Relaxed surfaces of CuGe64 (R-3m)

Miller indices refer to the conventional cell with roughly a = 16.3 Å, c = 20.0 Å. A slab's termination, or an adsorbate's site, needn't be the most stable one. Unless it was free, the lattice is the bulk crystal's, which may come from another functional.

A (10-11) slab with H added as an adsorbate (CuGe64H), relaxed in RPBE with the first 41 atoms held:
66
Lattice="11.6839 0 0 -0.0051 11.6839 0 0 0 24.3863" pbc="T T F"
Ge 8.509 0.314 5.57
Ge 11.368 3.175 5.57
Ge 4.738 4.11 5.651
Ge 7.571 6.944 5.651
Ge 2.932 5.755 6.432
Ge 5.925 8.749 6.432
Ge 1.44 1.55 6.5
Ge 10.13 10.244 6.5
Ge 9.521 2.162 7.088
Ge 0.678 4.957 7.16
Ge 6.722 11.004 7.16
Ge 3.7 2.354 7.256
Ge 6.441 5.241 7.259
Ge 3.684 7.997 7.257
Ge 9.326 7.983 7.256
Ge 0.7 10.979 7.289
Ge 8.018 3.664 8.534
Ge 5.132 0.696 8.599
Ge 10.985 6.552 8.599
Ge 2.208 9.471 8.723
Ge 10.85 0.834 8.777
Ge 2.218 3.736 8.818
Ge 7.944 9.465 8.818
Ge 5.089 6.592 8.911
Ge 6.593 2.186 10.063
Ge 9.496 5.09 10.063
Ge 0.751 7.958 10.146
Ge 3.722 10.93 10.146
Ge 0.73 2.331 10.286
Ge 3.61 5.174 10.339
Ge 6.507 8.072 10.339
Ge 9.348 10.953 10.286
Cu 11.674 0.01 10.943
Ge 5.152 3.632 11.547
Ge 8.049 6.531 11.547
Ge 2.31 0.751 11.601
Ge 10.929 9.373 11.601
Ge 7.937 0.775 11.741
Ge 10.907 3.747 11.741
Ge 2.162 6.614 11.823
Ge 5.065 9.519 11.823
Ge 6.57 5.103 12.98
Ge 3.716 2.235 13.061
Ge 9.472 7.956 13.057
Ge 0.824 10.88 13.125
Ge 9.429 2.253 13.175
Ge 0.655 5.172 13.297
Ge 6.538 10.987 13.288
Ge 3.655 8.024 13.353
Ge 10.926 0.72 14.607
Ge 2.316 3.705 14.604
Ge 8.002 3.789 14.621
Ge 5.256 6.477 14.631
Ge 7.931 9.288 14.618
Ge 4.945 0.699 14.71
Ge 10.884 6.709 14.718
Ge 2.148 9.522 14.795
Ge 10.197 10.116 15.337
Ge 1.509 1.442 15.373
Ge 5.789 2.943 15.428
Ge 8.855 5.779 15.917
Ge 4.106 4.719 16.168
Ge 0.266 8.498 16.239
Ge 6.949 7.558 16.283
Ge 3.156 11.384 16.292
H 9.322 5.218 17.307

A (10-11) slab (CuGe64), relaxed in RPBE with the first 41 atoms held:
65
Lattice="11.6839 0 0 -0.0051 11.6839 0 0 0 24.3863" pbc="T T F"
Ge 8.509 0.314 5.57
Ge 11.368 3.175 5.57
Ge 4.738 4.11 5.651
Ge 7.571 6.944 5.651
Ge 2.932 5.755 6.432
Ge 5.925 8.749 6.432
Ge 1.44 1.55 6.5
Ge 10.13 10.244 6.5
Ge 9.521 2.162 7.088
Ge 0.678 4.957 7.16
Ge 6.722 11.004 7.16
Ge 3.7 2.354 7.256
Ge 6.441 5.241 7.259
Ge 3.684 7.997 7.257
Ge 9.326 7.983 7.256
Ge 0.7 10.979 7.289
Ge 8.018 3.664 8.534
Ge 5.132 0.696 8.599
Ge 10.985 6.552 8.599
Ge 2.208 9.471 8.723
Ge 10.85 0.834 8.777
Ge 2.218 3.736 8.818
Ge 7.944 9.465 8.818
Ge 5.089 6.592 8.911
Ge 6.593 2.186 10.063
Ge 9.496 5.09 10.063
Ge 0.751 7.958 10.146
Ge 3.722 10.93 10.146
Ge 0.73 2.331 10.286
Ge 3.61 5.174 10.339
Ge 6.507 8.072 10.339
Ge 9.348 10.953 10.286
Cu 11.674 0.01 10.943
Ge 5.152 3.632 11.547
Ge 8.049 6.531 11.547
Ge 2.31 0.751 11.601
Ge 10.929 9.373 11.601
Ge 7.937 0.775 11.741
Ge 10.907 3.747 11.741
Ge 2.162 6.614 11.823
Ge 5.065 9.519 11.823
Ge 6.569 5.112 12.973
Ge 3.714 2.241 13.068
Ge 9.438 7.971 13.066
Ge 0.807 10.871 13.111
Ge 9.449 2.234 13.161
Ge 0.672 5.154 13.286
Ge 6.526 11.009 13.287
Ge 3.639 8.041 13.352
Ge 10.958 0.728 14.6
Ge 2.332 3.722 14.63
Ge 7.974 3.71 14.626
Ge 5.22 6.465 14.622
Ge 7.957 9.35 14.628
Ge 4.938 0.703 14.727
Ge 10.975 6.746 14.722
Ge 2.138 9.543 14.799
Ge 1.531 1.459 15.383
Ge 10.219 10.154 15.381
Ge 5.732 2.96 15.453
Ge 8.722 5.951 15.453
Ge 4.089 4.766 16.233
Ge 6.918 7.594 16.232
Ge 0.287 8.528 16.31
Ge 3.151 11.392 16.315
